Relaxed structures from a DFT study of Ir(CH3)F5 adsorbed on Al/Ir-terminated IrAl(110)

They can include metastable forms and reference structures, such as a clean host or a free molecule. Learned potentials proposed many of the starting structures, and made any amorphous part.

A slab (Al32CF5H3Ir33, net moment 1.1 μB), relaxed in rev-vdW-DF2 with the first 32 atoms held:
74
Lattice="10.4141 0 0 -3.4714 9.8185 0 0 0 25" pbc="T T F"
Ir 0.868 1.227 6
Al 3.471 1.227 6
Ir 6.075 1.227 6
Al 8.678 1.227 6
Al 0 3.682 6
Ir 2.603 3.682 6
Al 5.207 3.682 6
Ir 7.81 3.682 6
Ir -0.868 6.136 6
Al 1.736 6.136 6
Ir 4.339 6.136 6
Al 6.943 6.136 6
Al -1.736 8.591 6
Ir 0.868 8.591 6
Al 3.471 8.591 6
Ir 6.075 8.591 6
Al 0 0 8.126
Ir 2.603 0 8.126
Al 5.207 0 8.126
Ir 7.81 0 8.126
Ir -0.868 2.455 8.126
Al 1.736 2.455 8.126
Ir 4.339 2.455 8.126
Al 6.943 2.455 8.126
Al -1.736 4.909 8.126
Ir 0.868 4.909 8.126
Al 3.471 4.909 8.126
Ir 6.075 4.909 8.126
Ir -2.603 7.364 8.126
Al 0 7.364 8.126
Ir 2.603 7.364 8.126
Al 5.207 7.364 8.126
Ir 0.873 1.224 10.189
Ir 6.077 1.23 10.208
Ir 2.602 3.68 10.187
Ir 7.808 3.685 10.202
Ir -0.87 6.133 10.204
Ir 4.321 6.15 10.199
Ir 0.889 8.576 10.207
Ir 6.075 8.593 10.19
Al 3.488 1.213 10.268
Al 8.684 1.238 10.258
Al -0.009 3.672 10.255
Al 5.211 3.687 10.259
Al 1.717 6.139 10.282
Al 6.941 6.135 10.262
Al -1.72 8.579 10.267
Al 3.461 8.609 10.287
Ir 7.844 0.036 12.256
Ir -0.862 2.454 12.276
Ir 4.348 2.465 12.254
Ir 0.84 4.865 12.252
Ir 6.049 4.931 12.265
Ir 2.549 7.395 12.287
Ir 7.813 7.353 12.263
Ir -0.85 9.799 12.25
Al 0.024 0.008 12.511
Al 1.737 2.428 12.506
Al 6.951 2.488 12.523
Al 3.456 4.889 12.455
Al 8.652 4.896 12.532
Al 5.221 7.385 12.462
Al -0.044 7.34 12.814
Al 5.211 0.053 12.853
F 2.936 6.957 14.479
F 5.307 0.034 14.589
F 0.099 7.225 14.618
Ir 1.7 7.842 15.788
H 1.464 5.275 16.06
C 1.587 6.087 16.794
F 3.209 8.397 16.759
F 0.452 8.664 16.929
H 2.514 5.957 17.368
H 0.719 6.135 17.465

A slab (Al32CF5H3Ir33, net moment 1.1 μB), relaxed in rev-vdW-DF2 with the first 32 atoms held:
74
Lattice="10.4141 0 0 -3.4714 9.8185 0 0 0 25" pbc="T T F"
Ir 0.868 1.227 6
Al 3.471 1.227 6
Ir 6.075 1.227 6
Al 8.678 1.227 6
Al 0 3.682 6
Ir 2.603 3.682 6
Al 5.207 3.682 6
Ir 7.81 3.682 6
Ir -0.868 6.136 6
Al 1.736 6.136 6
Ir 4.339 6.136 6
Al 6.943 6.136 6
Al -1.736 8.591 6
Ir 0.868 8.591 6
Al 3.471 8.591 6
Ir 6.075 8.591 6
Al 0 0 8.126
Ir 2.603 0 8.126
Al 5.207 0 8.126
Ir 7.81 0 8.126
Ir -0.868 2.455 8.126
Al 1.736 2.455 8.126
Ir 4.339 2.455 8.126
Al 6.943 2.455 8.126
Al -1.736 4.909 8.126
Ir 0.868 4.909 8.126
Al 3.471 4.909 8.126
Ir 6.075 4.909 8.126
Ir -2.603 7.364 8.126
Al 0 7.364 8.126
Ir 2.603 7.364 8.126
Al 5.207 7.364 8.126
Ir 0.87 1.228 10.19
Ir 6.079 1.226 10.201
Ir 2.599 3.685 10.189
Ir 7.808 3.679 10.204
Ir 4.338 6.134 10.187
Ir -0.889 6.152 10.208
Ir 0.87 8.595 10.207
Ir 6.093 8.579 10.199
Al 3.48 1.236 10.258
Al 8.677 1.225 10.262
Al -0.017 3.693 10.267
Al 5.2 3.67 10.255
Al 1.716 6.147 10.268
Al 6.952 6.12 10.282
Al -1.715 8.587 10.286
Al 3.475 8.596 10.259
Ir 0.844 4.919 12.25
Ir 2.627 0.043 12.256
Ir 4.337 2.459 12.276
Ir 9.535 2.453 12.263
Ir 6.042 4.868 12.252
Ir -2.555 7.323 12.287
Ir 2.61 7.376 12.254
Ir 4.368 9.801 12.266
Al 0.015 0.02 12.462
Al 5.236 0.019 12.524
Al 6.94 2.425 12.532
Al 1.736 2.479 12.511
Al 3.446 4.901 12.505
Al 5.194 7.343 12.455
Al 8.67 4.86 12.813
Al 0.049 7.385 12.854
F 7.32 7.538 14.48
F 8.517 4.957 14.618
F -0.003 7.465 14.591
Ir -1.851 6.668 15.792
H 6.224 5.582 16.055
C 6.942 5.976 16.792
F -1.834 8.274 16.767
F -0.663 5.762 16.934
H 6.502 6.81 17.356
H 7.274 5.18 17.471

A slab (Al32CF5H3Ir33, net moment 1.1 μB), relaxed in rev-vdW-DF2 with the first 32 atoms held:
74
Lattice="10.4141 0 0 -3.4714 9.8185 0 0 0 25" pbc="T T F"
Ir 0.868 1.227 6
Al 3.471 1.227 6
Ir 6.075 1.227 6
Al 8.678 1.227 6
Al 0 3.682 6
Ir 2.603 3.682 6
Al 5.207 3.682 6
Ir 7.81 3.682 6
Ir -0.868 6.136 6
Al 1.736 6.136 6
Ir 4.339 6.136 6
Al 6.943 6.136 6
Al -1.736 8.591 6
Ir 0.868 8.591 6
Al 3.471 8.591 6
Ir 6.075 8.591 6
Al 0 0 8.126
Ir 2.603 0 8.126
Al 5.207 0 8.126
Ir 7.81 0 8.126
Ir -0.868 2.455 8.126
Al 1.736 2.455 8.126
Ir 4.339 2.455 8.126
Al 6.943 2.455 8.126
Al -1.736 4.909 8.126
Ir 0.868 4.909 8.126
Al 3.471 4.909 8.126
Ir 6.075 4.909 8.126
Ir -2.603 7.364 8.126
Al 0 7.364 8.126
Ir 2.603 7.364 8.126
Al 5.207 7.364 8.126
Ir 0.873 1.233 10.191
Ir 6.095 1.211 10.205
Ir 2.606 3.674 10.194
Ir 7.814 3.687 10.193
Ir -0.876 6.135 10.195
Ir 4.34 6.139 10.199
Ir 0.872 8.593 10.209
Ir 6.055 8.604 10.202
Al 3.487 1.218 10.272
Al 8.687 1.238 10.271
Al 0.007 3.691 10.254
Al 5.208 3.676 10.259
Al 1.725 6.12 10.254
Al 6.929 6.145 10.272
Al -1.74 8.588 10.258
Al 3.47 8.592 10.297
Ir 2.591 7.306 12.233
Ir 7.83 0.03 12.294
Ir 4.364 2.437 12.262
Ir -0.836 2.5 12.257
Ir 0.856 4.894 12.275
Ir 6.058 4.908 12.261
Ir 7.779 7.378 12.262
Ir -0.865 9.803 12.257
Al 0.032 0.019 12.46
Al 1.761 2.455 12.529
Al 6.95 2.487 12.476
Al 3.458 4.868 12.516
Al 8.668 4.931 12.532
Al -0.035 7.334 12.496
Al 5.197 7.322 12.787
Al 1.706 9.815 12.817
F 8.158 0.264 14.547
F 1.853 9.35 14.481
F 4.902 7.372 14.567
Ir 3.849 8.744 15.749
H 6.389 8.836 16.284
F 3.069 7.316 16.706
F 6.529 0.27 16.787
C 5.507 8.637 16.911
H 5.554 7.629 17.342
H 5.404 9.397 17.697
